Relaxed structures: amorphous Zn47In28Sn25 oxide

A learned potential made each cell by melting and quenching, and DFT then relaxed it at 0 K.

A cell of the glass, with its volume free (In12O60Sn11Zn20), relaxed in r2SCAN+rVV10:
103
Lattice="10.9955 0 0 0 10.9955 0 0 0 10.9955" pbc="T T T"
O 1.962 4.837 0.119
Sn 5.548 3.378 0.404
O 7.598 3.428 0.475
O 7.596 10.006 0.719
O 10.284 3.998 0.893
O 3.752 7.192 0.874
Zn 1.099 0.161 0.95
O 3.728 2.802 0.989
O 9.963 6.673 0.981
Zn 9.456 10.303 1.133
O 9.317 1.315 1.277
Sn 0.593 5.497 1.27
In 8.169 5.321 1.44
O 6.124 1.419 1.531
Zn 2.467 8.581 1.475
O 6.083 8.14 1.69
O 5.927 4.951 1.826
In 5.511 10.288 1.961
O 0.153 9.817 2.129
O 1.303 7.17 2.194
Sn 4.887 6.57 2.371
O 1.361 1.391 2.625
Zn 3.152 2.118 2.586
In 7.817 2.109 2.629
In 10.714 2.863 2.652
O 3.585 9.679 2.803
In 10.357 7.841 2.908
O 8.685 3.968 3.085
O 0.895 4.573 3.062
O 8.515 6.624 3.184
Zn 7.304 8.199 3.283
O 8.866 9.314 3.508
Zn 0.823 10.783 3.716
O 9.7 1.571 3.904
O 3.69 5.88 3.891
Zn 1.798 6.157 3.959
O 5.771 7.364 4.025
O 6.004 10.292 3.989
O 3.955 1.883 4.242
O 6.768 2.103 4.393
Zn 8.196 5.137 4.548
O 0.48 7.402 4.711
Sn 4.162 9.961 4.785
O 6.159 4.81 5.129
O 2.338 10.73 5.178
Sn 5.266 3.062 5.27
Sn 8.939 9.609 5.449
O 10.746 10.568 5.36
Zn 6.595 0.569 5.542
Zn 2.458 1.773 5.484
Sn 5.027 6.411 5.559
Sn 9.974 1.507 5.836
O 4.153 8.318 6.017
O 7.231 8.616 5.969
O 8.886 5.893 6.21
O 8.367 0.298 6.369
O 0.826 1.998 6.444
O 3.554 3.162 6.478
O 5.024 10.837 6.473
O 8.976 3.034 6.554
O 3.396 5.978 6.618
In 0.073 7.11 6.7
Zn 1.236 10.274 6.751
O 0.503 5.1 6.941
O 5.992 2.248 6.978
O 9.648 8.612 7.016
Sn 8.001 7.355 7.404
Zn 5.838 9.342 7.407
O 6.138 6.53 7.467
In 2.343 4.552 7.732
Sn 9.666 4.557 7.718
O 1.444 8.527 7.666
Sn 3.246 7.641 7.791
Zn 7.575 2.434 8.001
In 4.287 1.796 8.127
O 10.965 10.839 8.222
O 2.815 0.298 8.358
In 1.007 1.606 8.631
O 9.601 6.53 8.558
O 7.405 8.982 8.698
O 7.986 4.18 8.77
Zn 9.091 10.277 8.774
O 10.63 3.251 8.923
O 4.566 8.641 8.858
O 2.65 2.961 8.977
O 2.423 6.315 8.994
Zn 6.576 5.401 9.192
O 8.384 1.111 9.291
Zn 0.693 9.419 9.492
O 5.595 2.054 9.762
Zn 3.571 10.178 9.775
O 4.998 4.778 10.05
Zn 9.35 7.405 10.293
O 9.936 9.257 10.308
Zn 3.486 5.859 10.533
In 6.847 0.647 10.643
In 9.497 2.583 10.555
O 7.479 6.631 10.566
In 6.411 8.454 10.603
O 0.766 1.603 10.753
O 5.165 10.251 10.846
Zn 2.144 2.974 10.898
O 2.033 9.709 10.894

A cell of the glass, with its volume free (In12O58Sn10Zn20), relaxed in r2SCAN+rVV10:
100
Lattice="10.7243 0 0 0 10.7243 0 0 0 10.7243" pbc="T T T"
O 8.866 7.757 0.102
Sn 2.964 1.4 0.332
Zn 2.174 8.755 0.253
In 9.255 3.666 0.372
In 2.43 4.623 0.575
O 4.061 8.222 0.622
O 0.243 5.221 0.817
O 4.579 5.494 0.78
In 5.576 3.597 0.874
O 7.444 4.832 0.963
Zn 5.274 9.843 0.951
O 9.902 10.65 1.06
O 4.845 1.196 1.153
O 2.068 10.532 1.256
Sn 7.558 6.766 1.382
O 2.127 2.812 1.572
O 0.913 8.085 1.664
O 6.902 8.603 1.824
Zn 8.229 10.01 1.782
O 9.577 3.229 2.322
In 4.098 6.906 2.318
Sn 0.514 9.999 2.439
O 7.393 0.938 2.488
O 2.434 5.721 2.476
Sn 0.511 6.272 2.544
O 9.08 6.495 2.84
Zn 0.785 2.855 2.851
O 5.494 3.272 2.879
O 6.121 6.429 3.034
O 5.049 9.984 2.993
Sn 5.493 1.241 3.131
O 9.474 9.461 3.338
O 0.209 1.104 3.529
In 8.808 1.835 3.655
Zn 6.034 8.46 3.734
O 0.489 4.462 4.001
O 3.653 1.356 4.076
Zn 9.279 4.768 4.122
O 3.876 7.96 4.105
In 6.108 4.719 4.226
O 1.571 9.631 4.219
Zn 3.458 10.06 4.155
O 0.384 7.157 4.333
O 7.853 3.581 4.63
Sn 9.213 7.923 4.561
O 7.36 8.69 5.076
O 6.157 1.125 5.165
In 2.174 7.596 5.164
In 0.323 0.126 5.43
O 9.176 1.125 5.603
O 8.943 6.18 5.576
Zn 1.469 4.169 5.652
O 5.166 3.687 5.823
Sn 4.246 1.711 5.946
O 5.519 6.684 5.945
O 9.768 9.204 6.084
In 7.589 10.52 6.233
O 2.507 5.764 6.301
O 3.865 10.195 6.282
O 2.566 2.754 6.42
Zn 7.018 2.986 6.441
Zn 7.263 6.608 6.623
Zn 4.381 5.296 6.712
Zn 4.998 8.448 6.691
O 1.519 8.41 6.945
O 0.003 3.518 7.092
O 7.534 4.679 7.321
O 0.875 0.47 7.385
Zn 9.44 2.099 7.492
In 9.568 5.218 7.496
O 7.592 1.489 7.602
O 6.413 9.439 7.728
O 4.801 1.658 7.839
Zn 1.516 2.32 7.938
O 8.463 7.483 7.932
Sn 10.39 8.536 7.878
Zn 2.134 6.667 8.038
In 2.586 9.92 8.023
O 3.865 7.951 8.276
O 0.181 6.626 8.368
O 5.021 5.21 8.587
Zn 5.344 0.04 8.752
Zn 4.845 3.279 8.762
O 9.18 9.913 8.773
Zn 7.087 4.966 9.237
Sn 7.622 8.669 9.357
O 1.009 9.228 9.426
O 9.067 4.999 9.538
Zn 7.495 1.381 9.592
O 1.439 1.749 9.742
O 9.343 2.041 9.688
O 3.655 10.619 9.709
Sn 4.462 6.76 9.838
In 10.619 0.342 9.924
O 6.565 3.067 9.87
O 2.493 6.209 9.902
O 6.464 7.09 10.054
Zn 10.217 6.49 10.229
O 3.75 3.188 10.343
O 6.739 10.327 10.259

A cell of the glass, with its volume free (In12O60Sn11Zn20), relaxed in r2SCAN+rVV10:
103
Lattice="10.7738 0 0 0 10.7738 0 0 0 10.7738" pbc="T T T"
Sn 5.823 7.048 0.006
In 4.306 10.424 0.008
Zn 8.688 4.675 0.17
Zn 1.36 5.337 0.176
Sn 6.903 1.776 0.506
In 9.923 8.272 0.679
O 3.401 1.38 0.802
O 2.552 4.024 0.847
Zn 9.744 0.669 0.903
Zn 0.928 2.734 0.851
O 10.646 4.36 1.027
O 5.084 8.748 0.989
O 7.495 7.708 1.232
O 5.035 5.877 1.433
O 5.778 0.416 1.602
O 5.616 3.006 1.632
Zn 1.882 10.544 1.686
O 8.443 1.879 1.755
O 8.686 9.963 1.929
O 0.594 1.228 1.976
O 8.258 4.942 2.012
Sn 6.753 9.433 2.067
O 0.524 9.262 2.199
O 10.139 6.93 2.281
Sn 4.352 1.666 2.614
Zn 3.037 4.734 2.595
In 6.357 4.613 2.763
Sn 10.177 4.904 2.9
Zn 4.688 6.994 2.994
Zn 8.272 7.051 3.1
In 1.267 7.631 3.192
O 3.067 0.205 3.25
O 2.883 2.923 3.347
O 1.393 5.499 3.5
O 3.256 8.027 3.487
Zn 9.895 9.885 3.484
Zn 8.724 2.217 3.627
O 6.484 6.643 3.767
O 10.423 3.154 3.925
O 5.966 9.587 3.909
In 1.276 1.73 3.975
O 4.504 5.01 3.962
Zn 4.014 9.619 4.295
O 5.228 2.014 4.384
O 8.629 8.694 4.394
O 7.524 3.656 4.459
O 9.301 5.816 4.47
O 0.091 0.201 4.777
O 8.175 1 5.258
In 3.823 3.478 5.273
O 0.843 7.817 5.258
Zn 7.325 9.899 5.309
Zn 1.226 5.793 5.505
In 6.006 5.915 5.621
Sn 6.694 2.354 5.771
O 2.479 1.955 5.884
In 9.525 7.521 5.864
Zn 8.877 4.65 6.019
O 3.629 9.687 6.244
O 5.568 4.038 6.461
O 2.589 4.781 6.463
Sn 10.196 0.47 6.618
Zn 1.798 8.857 6.58
O 10.477 5.762 6.74
O 7.762 6.395 6.696
O 4.613 6.879 6.824
O 5.321 1.439 6.988
O 10.675 2.489 7.077
O 9.629 9.29 7.104
Sn 3.322 0.691 7.239
O 6.9 9.773 7.232
O 7.946 3.307 7.281
O 1.288 10.611 7.516
Zn 1.623 3.3 7.562
In 5.171 8.629 7.768
O 1.911 7.484 7.996
Sn 3.308 5.911 8.095
O 8.915 0.804 8.151
Zn 6.193 0.592 8.469
Zn 7.848 6.548 8.597
O 2.663 1.983 8.651
Sn 9.487 2.748 8.72
In 6.352 3.861 8.652
In 0.115 6.356 8.687
O 4.365 10.339 8.722
Sn 8.444 9.586 8.843
O 4.434 4.535 8.993
O 1.72 4.883 8.978
O 9.582 4.752 9.176
O 6.678 8.144 9.223
O 9.278 7.666 9.335
Zn 0.937 0.223 9.478
O 4.097 7.295 9.53
O 5.546 2.12 9.751
O 6.924 5.499 9.942
Zn 2.347 8.175 9.884
O 0.04 1.904 10.047
O 7.956 2.977 10.045
O 7.166 10.762 10.088
In 3.665 3.009 10.195
O 9.996 10.032 10.236
O 0.889 7.143 10.645
O 2.226 9.936 10.585

A cell of the glass, with its volume free (In12O58Sn10Zn20), relaxed in r2SCAN+rVV10:
100
Lattice="10.7979 0 0 0 10.7979 0 0 0 10.7979" pbc="T T T"
Zn 4.521 1.107 0.038
O 9.1 7.284 0.286
In 8.216 2.343 0.417
Zn 6.143 7.579 0.371
O 1.481 8.256 0.495
O 6.589 5.721 0.642
O 1.69 3.078 0.701
O 2.831 0.247 0.833
O 9.167 4.323 1.017
In 4.844 4.296 1.18
In 0.424 4.619 1.403
O 5.504 0.256 1.591
O 9.13 9.394 1.652
In 4.114 9.547 1.724
O 6.747 3.195 1.778
O 3.54 5.906 1.785
In 2.198 1.81 2.24
Zn 9.383 7.466 2.196
O 8.139 1.162 2.269
Zn 1.198 8.192 2.35
O 5.728 8.158 2.311
O 0.06 1.425 2.429
In 7.619 4.974 2.432
O 4.287 2.68 2.622
O 0.275 6.493 2.623
Sn 6.194 1.597 2.857
Sn 9.6 10.752 3.028
O 3.014 8.44 3.146
O 1.141 3.939 3.271
O 5.635 5.19 3.318
Sn 4.422 6.868 3.353
O 8.112 6.766 3.513
O 0.19 9.305 3.613
O 2.61 0.51 3.799
O 8.948 4.224 3.929
Zn 6.929 8.313 3.972
In 10.398 2.76 4.101
Zn 4.272 4.013 4.186
In 1.178 5.728 4.373
O 8.315 9.576 4.385
O 3.265 5.746 4.544
Zn 2.082 9.653 4.498
O 9.674 0.929 4.81
O 6.541 1.179 4.79
O 5.289 7.824 4.987
Zn 10.112 8.524 5.208
Sn 8.435 5.639 5.291
Zn 2.274 1.259 5.539
O 3.721 2.766 5.5
O 10.227 6.609 5.525
O 0.922 2.775 5.725
Sn 8.177 0.179 5.917
O 6.818 4.505 5.885
O 1.486 8.744 6.048
Zn 5.141 1.605 6.102
O 7.504 7.143 6.321
Zn 4.995 9.34 6.273
O 3.885 0.11 6.385
O 1.611 5.701 6.459
O 9.345 4.45 6.743
In 5.646 6.24 6.736
In 2.456 3.816 6.807
O 9.52 9.443 6.917
Zn 2.569 7.342 7.022
O 6.775 10.105 7.053
O 8.694 1.73 7.162
O 1.06 0.685 7.309
Zn 10.632 2.237 7.321
O 4.155 4.948 7.321
Sn 7.697 3.499 7.524
O 4.368 7.854 7.532
Sn 10.731 5.726 7.596
O 6.027 2.326 7.75
Zn 8.098 8.196 7.808
Sn 0.629 9.559 7.765
Zn 3.118 0.681 8.16
O 0.689 3.909 8.257
O 0.917 7.476 8.303
O 3.159 2.629 8.499
O 6.561 5.041 8.542
O 9.227 6.575 8.592
Zn 6.604 0.497 8.688
Sn 4.879 3.785 8.812
O 2.353 9.757 8.861
Zn 4.263 9.062 9.049
O 4.808 0.091 9.233
O 8.462 3.428 9.422
O 7.159 8.539 9.604
O 10.494 9.696 9.691
Zn 1.939 3.77 9.77
O 7.954 0.519 10.128
O 3.753 4.91 10.101
In 8.204 5.473 10.075
Zn 0.034 7.365 10.141
O 5.342 2.795 10.494
O 1.016 5.641 10.467
Sn 8.666 9.468 10.534
Zn 1.528 10.069 10.598
In 2.847 6.675 10.791
O 4.318 8.213 10.784

A cell of the glass, with its volume free (In12O60Sn11Zn20), relaxed in r2SCAN+rVV10:
103
Lattice="10.8807 0 0 0 10.8807 0 0 0 10.8807" pbc="T T T"
O 10.269 2.391 0.116
O 4.989 8.679 0.259
O 2.946 3.838 0.379
In 1.364 5.288 0.431
O 10.635 10.031 0.486
O 7.656 8.875 0.596
O 7.46 0.96 0.822
O 3.362 6.361 0.854
O 5.884 3.49 1.002
Sn 7.556 4.694 1.02
O 9.144 5.916 1
O 6.188 6.172 1.116
Zn 8.757 10.5 1.104
O 0.64 7.148 1.273
O 4.308 0.759 1.402
Sn 4.412 4.766 1.516
O 2.446 9.434 1.579
Zn 5.973 1.644 1.845
O 1.228 1.249 2.015
Sn 6.38 8.03 2.021
In 10.577 2.761 2.102
Zn 2.477 7.576 2.086
O 8.531 3.588 2.334
O 0.699 4.615 2.457
In 0.684 10.109 2.506
Zn 4.015 10.018 2.607
Zn 2.947 1.712 2.826
In 10.101 6.225 2.821
O 9.535 10.361 2.884
O 3.699 3.513 3.044
O 4.618 8.172 3.003
O 7.935 7.309 3.293
O 5.2 5.501 3.353
O 6.894 9.707 3.381
O 6.425 2.202 3.691
O 2.278 6.664 3.812
O 10.5 7.97 3.946
O 4.035 0.457 3.985
O 9.994 2.054 3.959
Sn 8.73 9.07 4.131
Zn 6.032 0.377 4.326
Sn 8.35 3.119 4.294
In 1.916 4.607 4.349
O 9.449 5.007 4.502
O 1.384 10.187 4.518
Sn 5.116 3.721 4.562
Sn 4.255 6.893 4.598
O 1.855 2.588 4.695
Zn 0.554 1.097 4.831
Zn 7.588 6.21 5.029
O 6.972 4.352 5.113
In 1.251 8.077 5.276
Zn 3.414 10.217 5.407
O 3.784 5.077 5.511
O 5.969 7.221 5.675
O 3.311 8.303 5.692
O 9.084 9.983 5.916
O 8.11 1.983 5.994
O 5.684 10.495 6.034
O 4.68 2.544 6.118
Zn 9.949 5.526 6.328
O 1.048 5.671 6.272
O 8.842 7.231 6.304
Zn 2.65 2.201 6.379
Zn 6.302 8.86 6.669
O 0.38 1.233 6.785
O 3.09 0.371 7.061
Sn 9.337 0.818 7.117
O 0.623 8.646 7.138
Zn 7.481 3.347 7.281
In 5.115 0.83 7.549
Zn 5.411 6.545 7.518
O 6.341 4.916 7.618
Sn 9.487 8.645 7.603
O 9.193 4.51 7.74
Zn 4.662 3.93 7.779
O 2.727 3.418 7.904
In 1.381 10.515 8.013
Sn 1.851 5.279 8.076
O 7.614 9.431 8.073
O 5.033 8.292 8.318
O 3.795 5.793 8.413
O 5.824 2.488 8.521
O 10.138 10.412 8.516
O 8.625 1.925 8.589
Zn 7.863 5.547 8.689
O 9.902 7.645 9.294
Zn 9.813 3.44 9.376
O 0.765 4.22 9.495
O 7.131 7.047 9.535
O 5.508 10.844 9.498
O 1.653 6.659 9.583
O 2.409 9.217 9.567
O 2.079 0.934 9.746
Sn 6.427 8.97 9.668
Zn 2.31 2.824 9.757
In 3.673 7.428 9.804
In 7.099 1.965 10.015
O 7.943 4.006 10.104
In 0.618 8.379 10.397
In 3.645 10.575 10.65
Zn 8.674 7.321 10.707
Zn 0.502 0.872 10.869

A cell of the glass, with its volume free (In12O60Sn11Zn20), relaxed in r2SCAN+rVV10:
103
Lattice="10.9166 0 0 0 10.9166 0 0 0 10.9166" pbc="T T T"
O 7.087 4.383 0.411
O 0.448 9.068 0.406
O 5.609 9.736 0.377
In 10.621 2.867 0.467
O 6.573 7.175 0.454
Zn 0.38 7.085 0.727
O 9.367 7.4 0.738
O 5.949 1.488 0.798
Sn 2.459 4.593 0.761
Zn 5.515 5.554 0.84
Zn 8.222 5.883 0.789
O 8.472 10.578 0.849
Zn 3.781 8.834 1.03
O 0.204 0.938 1.208
In 3.988 1.15 1.407
Zn 7.049 2.83 1.523
O 0.586 4.299 1.733
O 2.598 10.282 1.655
O 3.645 3.189 1.787
O 8.969 2.458 1.857
Zn 6.285 8.533 1.898
Sn 9.505 0.544 2.445
O 2.709 5.561 2.577
O 5.463 5.411 2.749
O 8.51 5.659 2.745
O 0.501 7.129 2.713
O 4.463 8.338 2.731
In 9.387 7.6 3.074
In 1.451 9.264 3.223
Zn 8.683 3.831 3.324
O 10.287 9.615 3.25
Sn 0.902 5.243 3.439
O 7.4 8.08 3.365
O 4.459 1.493 3.533
O 6.737 3.003 3.508
Sn 4.727 3.64 3.465
O 7.998 0.061 3.794
Zn 3.984 6.58 3.764
Zn 6.831 6.147 3.94
O 10.401 1.213 4.182
O 10.304 4.166 4.345
O 2.648 10.434 4.481
In 6.476 1.183 4.636
O 2.394 7.864 4.588
Zn 4.145 9.139 4.561
O 4.172 4.804 4.946
Zn 6.78 8.874 4.982
O 2.113 2.702 5.16
O 9.965 7.117 5.174
O 5.288 7.536 5.182
Sn 3.29 1.116 5.337
In 9.591 10.475 5.272
O 1.39 5.478 5.37
O 5.485 10.381 5.427
O 7.38 5.253 5.506
In 0.076 2.612 5.699
Zn 9.279 5.277 5.73
O 4.914 2.193 5.876
Sn 0.921 7.384 5.878
O 0.43 9.359 6.088
O 8.12 9.319 6.338
In 2.871 4.383 6.486
O 7.291 1.29 6.719
O 10.355 0.83 6.868
O 9.563 3.557 6.987
Zn 4.874 7.293 6.986
O 2.605 0.617 7.282
Zn 6.587 10.243 7.332
Zn 7.234 5.532 7.372
Zn 9.169 8.038 7.385
O 1.257 3.634 7.649
Sn 5.745 2.272 7.686
O 3.491 6.098 7.682
Zn 8.912 1.836 7.781
O 9.033 6.194 7.778
O 0.776 6.822 7.785
Sn 0.682 10.402 7.812
O 5.062 9.038 8.026
O 3.991 3.244 8.149
O 6.588 3.925 8.362
In 10.655 4.935 8.372
O 6.051 6.581 8.515
O 10.105 9.262 8.577
Zn 3.801 10.437 8.651
O 5.567 0.62 8.806
In 2.272 2.22 8.87
Zn 4.787 4.995 8.895
O 2.08 9.412 8.949
In 2.363 7.253 9.108
O 0.598 0.832 9.348
O 7.466 9.445 9.39
O 8.122 1.635 9.57
Zn 7.897 3.591 9.774
Sn 5.844 8.176 9.763
O 9.712 4.192 10.072
O 3.178 0.714 10.351
O 3.91 7.856 10.353
Sn 6.909 0.259 10.471
O 1.419 6.017 10.511
In 9.364 9.132 10.494
O 1.659 3.108 10.605
O 4.095 5.037 10.652
Sn 1.414 10.728 10.909
